Relaxed surfaces of CaZn10In (I41/amd)

Miller indices refer to the conventional cell with roughly a = 10.8 Å, c = 6.8 Å. A slab's termination, or an adsorbate's site, needn't be the most stable one. Unless it was free, the lattice is the bulk crystal's, which may come from another functional.

A (110) slab (8 Ca, 8 In and 80 Zn atoms), relaxed in r2SCAN:
96
Lattice="6.8184 0 0 0 15.1464 0 0 0 30.1664" pbc="T T F"
In 2.557 9.467 7.27
Ca 5.966 9.467 7.78
Zn 3.877 7.015 8.245
Zn 1.236 11.918 8.245
Zn 4.343 4.519 8.55
Zn 0.771 14.414 8.55
Zn 1.939 5.258 8.588
Zn 6.293 6.297 8.601
Zn 5.639 12.636 8.601
Zn 3.175 13.675 8.588
Zn 6.722 3.804 9.162
Zn 5.21 15.129 9.162
Zn 1.593 7.684 9.257
Zn 3.521 11.249 9.257
Zn 0.389 1.378 9.878
Zn 4.724 2.409 9.878
Zn 3.818 8.828 10.089
Zn 1.296 10.105 10.089
Zn 2.857 0.583 10.183
Zn 2.257 3.204 10.183
Zn 6.288 8.172 10.653
Zn 5.644 10.761 10.653
In 0.814 5.691 11.219
In 4.3 13.242 11.219
Ca 4.212 5.735 11.46
Ca 0.902 13.199 11.46
Zn 5.629 0.615 11.908
Zn 6.303 3.172 11.908
Zn 2.164 8.193 11.998
Zn 2.949 10.74 11.998
Zn 1.281 1.261 12.363
Zn 3.833 2.526 12.363
Zn 4.622 8.82 12.597
Zn 0.492 10.113 12.597
Zn 1.712 3.806 13.072
Zn 3.401 15.127 13.072
Zn 6.799 7.566 13.22
Zn 5.133 11.367 13.22
Zn 6.343 5.013 13.814
Zn 2.16 6.339 13.84
Zn 2.954 12.594 13.84
Zn 5.589 13.92 13.814
Zn 3.893 4.391 14.359
Zn 1.22 14.542 14.359
Zn 4.622 6.957 14.463
Zn 0.492 11.976 14.463
In 2.557 1.893 14.991
Ca 5.966 1.893 15.016
Ca 2.557 9.467 15.15
In 5.966 9.467 15.175
Zn 1.213 4.403 15.703
Zn 3.901 14.53 15.703
Zn 0.484 6.968 15.808
Zn 4.63 11.965 15.808
Zn 5.569 5.021 16.327
Zn 6.363 13.912 16.327
Zn 2.934 6.347 16.352
Zn 2.18 12.586 16.352
Zn 3.39 3.794 16.946
Zn 1.724 15.14 16.946
Zn 5.122 7.554 17.094
Zn 6.81 11.379 17.094
Zn 3.901 1.247 17.569
Zn 1.212 2.54 17.569
Zn 0.423 8.834 17.804
Zn 4.69 10.099 17.804
Zn 6.359 0.62 18.169
Zn 5.574 3.167 18.169
Zn 2.894 8.188 18.259
Zn 2.22 10.745 18.259
Ca 0.803 5.625 18.707
Ca 4.311 13.308 18.707
In 4.223 5.669 18.948
In 0.891 13.264 18.948
Zn 2.235 0.599 19.513
Zn 2.879 3.188 19.513
Zn 5.666 8.156 19.983
Zn 6.266 10.777 19.983
Zn 4.705 1.254 20.077
Zn 0.409 2.532 20.077
Zn 1.315 8.951 20.289
Zn 3.799 9.982 20.289
Zn 0.111 0.111 20.909
Zn 5.002 3.676 20.909
Zn 3.313 7.555 21.005
Zn 1.801 11.378 21.005
Zn 2.884 5.063 21.566
Zn 5.348 6.102 21.579
Zn 0.934 6.841 21.616
Zn 4.18 12.092 21.616
Zn 6.584 12.831 21.579
Zn 2.23 13.87 21.566
Zn 0.468 4.345 21.921
Zn 4.646 14.588 21.921
Ca 2.557 1.893 22.386
In 5.966 1.893 22.897

A (110) slab (4 Ca, 4 In and 40 Zn atoms), relaxed in r2SCAN with the first 20 atoms held:
48
Lattice="6.8184 0 0 3.4092 7.5732 0 0 0 29.5052" pbc="T T F"
Zn 5.599 5.019 11.895
Zn 2.924 6.341 11.895
Zn 1.705 0 12.529
Zn 3.409 3.787 12.529
Zn 3.894 1.232 13.162
Zn 1.22 2.555 13.162
Zn 6.333 0.634 13.761
Zn 5.599 3.153 13.761
In 4.261 5.68 14.422
Ca 7.671 5.68 14.422
Zn 2.189 0.634 15.083
Zn 2.924 3.153 15.083
Zn 4.629 1.232 15.681
Zn 7.303 2.555 15.681
Zn 0 0 16.315
Zn 5.114 3.787 16.315
Zn 2.924 5.019 16.949
Zn 5.599 6.341 16.949
Zn 7.303 4.42 17.547
Zn 8.038 6.939 17.547
Zn 5.745 0.666 7.927
Zn 6.187 3.12 7.927
Zn 1.363 1.392 8.008
Zn 3.751 2.395 8.008
Zn 8.509 3.877 8.559
Zn 6.832 7.482 8.559
Zn 6.415 5.12 9.377
Zn 8.927 6.24 9.377
Zn 3.946 4.385 9.759
Zn 4.577 6.974 9.759
In 2.557 1.893 10.615
Ca 5.966 1.893 10.85
Zn 8.051 4.413 11.31
Zn 7.29 6.947 11.31
Ca 2.557 1.893 18.106
In 5.966 1.893 18.286
Zn 4.609 4.38 18.895
Zn 3.914 6.98 18.895
Zn 8.943 5.062 19.485
Zn 6.399 6.297 19.485
Zn 6.771 3.827 20.312
Zn 8.57 7.533 20.312
Zn 7.269 1.32 20.869
Zn 4.663 2.467 20.869
Zn 2.85 0.617 21.269
Zn 2.263 3.17 21.269
Ca 4.261 5.68 21.76
In 7.671 5.68 22.29

A (210) slab (10 Ca, 10 In and 100 Zn atoms), relaxed in r2SCAN:
120
Lattice="6.8184 0 0 0 23.9486 0 0 0 26.9943" pbc="T T F"
Zn 6.557 2.757 7.762
Zn 2.792 9.905 8.136
In 1.056 4.957 8.207
Zn 0.655 21.889 8.16
Zn 5.17 10.789 8.424
In 2.537 16.629 8.373
Zn 4.596 1.412 8.497
Zn 0.358 9.184 8.45
Zn 0.811 11.663 8.51
Zn 3.095 21.161 8.501
Zn 5.092 22.788 8.489
Zn 2.299 7.403 8.591
Zn 2.664 23.66 8.55
Zn 0.23 0.407 8.705
Zn 4.684 8.255 8.74
Zn 5.655 13.291 8.659
Zn 1.166 19.394 8.696
Zn 5.575 20.224 8.731
Zn 2.137 2.236 8.759
Ca 4.31 4.784 8.832
Zn 3.219 12.361 8.754
Zn 1.261 14.181 8.877
Ca 6.021 16.755 8.892
Zn 3.541 18.93 9.631
Zn 6.753 7.077 9.749
Zn 3.88 14.587 9.977
Zn 6.227 2.62 10.376
Zn 5.597 0.195 10.948
Zn 3.769 2.138 10.874
Zn 1.682 3.638 10.943
Zn 2.113 6.19 10.911
Zn 1.33 18.127 10.905
In 5.918 9.624 11.026
Zn 6.325 14.199 10.957
In 4.283 21.588 11.048
Zn 4.557 12.18 11.058
Zn 2.086 12.901 11.129
Zn 1.732 15.567 11.081
Zn 1.279 0.936 11.15
Zn 4.572 7.013 11.163
Zn 3.897 16.915 11.245
Zn 5.649 18.992 11.176
Zn 6.361 5.013 11.254
Ca 2.512 9.552 11.277
Ca 0.881 21.589 11.3
Zn 3.877 4.556 12.048
Zn 6.365 16.572 12.075
Zn 0 11.95 12.247
Zn 3.384 23.94 12.292
Zn 0.444 7.405 12.49
Zn 2.962 19.389 12.461
Zn 2.937 6.987 13.275
Zn 0.479 18.968 13.264
Zn 5.55 22.986 13.332
Zn 1.179 4.978 13.363
Zn 4.671 10.976 13.363
Zn 2.233 16.956 13.398
In 2.447 2.395 13.497
Ca 5.872 2.395 13.497
Zn 5.111 8.378 13.495
In 0.931 14.369 13.497
Ca 4.302 14.369 13.497
Zn 5.111 20.36 13.499
Zn 2.233 11.782 13.596
Zn 4.671 17.762 13.631
Zn 1.179 23.761 13.631
Zn 5.55 5.753 13.663
Zn 0.479 9.77 13.731
Zn 2.937 21.751 13.719
Zn 2.962 9.349 14.533
Zn 0.444 21.333 14.504
Zn 3.384 4.799 14.702
Zn 0 16.788 14.748
Zn 3.877 0.234 14.947
Zn 6.365 12.166 14.919
Ca 0.881 7.15 15.694
Zn 3.897 11.824 15.749
Ca 2.512 19.187 15.717
Zn 6.361 23.725 15.74
Zn 1.279 3.854 15.844
Zn 5.649 9.746 15.818
Zn 4.572 21.726 15.831
In 4.283 7.15 15.946
Zn 1.732 13.171 15.913
Zn 2.086 15.838 15.865
Zn 4.557 16.558 15.936
Zn 5.597 4.595 16.047
Zn 6.325 14.54 16.037
In 5.918 19.114 15.969
Zn 1.682 1.152 16.052
Zn 3.769 2.652 16.12
Zn 1.33 10.611 16.089
Zn 2.113 22.549 16.083
Zn 6.227 2.17 16.618
Zn 3.88 14.151 17.017
Zn 6.753 21.661 17.245
Zn 3.541 9.808 17.363
Ca 6.021 11.983 18.102
Zn 1.261 14.558 18.117
Ca 4.31 0.006 18.162
Zn 2.137 2.554 18.235
Zn 3.219 16.378 18.241
Zn 0.23 4.383 18.29
Zn 5.575 8.515 18.264
Zn 1.166 9.345 18.298
Zn 5.655 15.447 18.335
Zn 4.684 20.483 18.254
Zn 2.664 5.078 18.444
Zn 2.299 21.335 18.403
Zn 4.596 3.378 18.498
Zn 5.092 5.951 18.505
Zn 3.095 7.578 18.493
Zn 0.811 17.076 18.484
Zn 0.358 19.555 18.544
In 2.537 12.11 18.622
Zn 5.17 17.95 18.57
Zn 0.655 6.85 18.835
In 1.056 23.782 18.787
Zn 2.792 18.833 18.858
Zn 6.557 2.033 19.232

A (310) slab (8 Ca, 8 In and 80 Zn atoms), relaxed in r2SCAN with the first 46 atoms held:
96
Lattice="6.8184 0 0 3.4092 16.9342 0 0 0 29.3859" pbc="T T F"
Zn 3.409 0 11.715
Zn 2.924 7.082 11.699
Zn 5.114 8.467 11.715
Zn 7.303 9.853 11.731
Zn 1.22 5.096 12.023
Zn 5.599 5.899 12.291
Zn 2.924 9.585 12.534
In 2.557 2.54 12.562
Ca 5.966 2.54 12.562
Zn 6.333 12.429 12.59
Zn 9.008 16.116 12.833
Zn 4.629 16.918 13.101
Zn 3.409 5.08 13.409
Zn 3.894 12.162 13.393
Zn 8.523 13.547 13.409
Zn 6.333 14.933 13.425
Zn 5.599 10.176 13.717
Zn 8.038 10.979 13.984
Zn 3.894 14.665 14.227
Zn 3.894 0.576 14.284
In 4.261 7.62 14.256
Ca 7.671 7.62 14.256
Zn 1.22 4.262 14.527
Zn 5.599 5.064 14.794
Zn 6.333 0.308 15.086
Zn 1.705 1.693 15.102
Zn 3.894 3.079 15.118
Zn 3.409 10.161 15.102
Zn 8.038 15.257 15.41
Zn 5.599 16.059 15.678
Zn 6.333 2.811 15.921
In 2.557 12.701 15.949
Ca 5.966 12.701 15.949
Zn 2.924 5.656 15.977
Zn 5.599 9.342 16.22
Zn 8.038 10.145 16.488
Zn 7.303 5.388 16.78
Zn 5.114 6.774 16.796
Zn 2.924 8.159 16.812
Zn 3.409 15.241 16.796
Zn 2.189 3.403 17.104
Zn 4.629 4.205 17.371
In 0.852 0.847 17.642
Ca 4.261 0.847 17.642
Zn 7.303 7.892 17.614
Zn 3.894 10.736 17.671
Zn 6.064 15.914 7.822
Zn 4.091 14.187 7.876
Zn 4.61 0.652 8.019
Zn 8.526 15.089 8.064
Zn 3.643 16.716 8.202
Zn 2.159 1.396 8.332
Zn 6.532 13.494 8.265
Zn 4.598 11.804 8.745
Zn 9.028 12.654 8.762
In 5.892 9.171 8.867
Zn 6.428 2.23 9.082
Ca 2.565 9.325 9.365
Zn 2.114 5.945 9.541
Zn 4.648 6.82 9.692
Zn 6.939 11.586 9.845
Zn 1.692 3.425 9.882
Zn 6.419 4.816 9.915
Zn 3.967 2.103 10.001
Zn 5.617 0.008 10.424
Zn 1.218 0.759 10.662
Zn 3.953 4.537 10.701
Zn 7.207 7.354 10.717
In 7.672 14.398 10.773
Ca 4.292 14.43 11.028
Zn 4.711 10.984 11.171
Zn 9.055 11.876 11.338
Zn 8.099 14.474 18.055
Zn 5.606 15.235 18.188
Zn 6.339 10.406 18.482
Zn 3.779 13.321 18.494
Zn 6.892 3.592 18.623
Zn 8.511 11.797 18.607
Zn 4.603 8.422 18.859
Zn 2.183 9.242 19.143
Zn 6.243 12.892 19.067
Ca 2.472 5.933 19.209
In 5.822 5.946 19.72
Zn 2.133 2.525 19.766
Zn 4.54 3.396 19.818
Zn 6.489 1.632 20.172
Zn 6.826 8.407 20.169
Zn 1.665 0.01 20.358
Zn 7.039 15.379 20.423
Zn 9.466 16.082 20.451
Zn 8.924 13.539 20.582
Zn 4.036 0.981 20.668
Ca 4.211 11.088 20.778
Zn 4.569 14.397 20.767
In 7.6 10.802 21.213
Zn 6.54 13.171 21.655

A (100) slab (4 Ca, 4 In and 40 Zn atoms), relaxed in r2SCAN:
48
Lattice="6.8184 0 0 0 10.7101 0 0 0 25.7301" pbc="T T F"
In 4.312 8.255 7.289
Zn 3.385 5.82 7.789
Ca 0.869 7.948 7.814
Zn 5.629 10.163 8.748
Zn 5.652 5.756 8.767
Zn 1.351 5.017 8.917
Zn 1.222 0.334 9.041
Zn 3.933 3.85 9.497
Zn 3.662 1.205 9.555
Zn 3.053 9.425 9.621
Zn 6.082 1.701 9.846
Zn 1.705 2.694 9.923
Zn 2.809 6.972 10.098
Zn 5.118 7.969 10.143
Zn 6.41 4.052 10.535
Zn 0.557 9.179 10.714
Zn 0.392 6.624 10.8
Zn 4.629 5.697 11.429
Zn 4.81 10.31 11.376
Zn 2.338 0.243 11.684
Zn 2.232 4.895 11.658
Ca 4.359 2.609 12.646
In 0.972 2.564 12.71
Zn 0.067 10.596 12.775
Zn 6.752 5.241 12.955
In 5.846 7.919 13.02
Ca 2.46 7.964 13.085
Zn 4.48 5.598 14.046
Zn 4.586 10.25 14.072
Zn 2.189 0.342 14.301
Zn 2.008 4.955 14.354
Zn 6.427 1.269 14.931
Zn 6.262 3.824 15.016
Zn 0.408 9.407 15.195
Zn 4.01 1.617 15.632
Zn 1.7 2.614 15.587
Zn 5.114 8.049 15.807
Zn 0.736 7.056 15.884
Zn 3.765 4.07 16.109
Zn 3.156 6.56 16.175
Zn 2.885 9.205 16.234
Zn 5.597 5.69 16.689
Zn 5.467 10.372 16.813
Zn 1.167 0.401 16.963
Zn 1.189 4.808 16.982
Zn 3.434 0.464 17.942
Ca 5.949 2.593 17.917
In 2.506 2.9 18.441
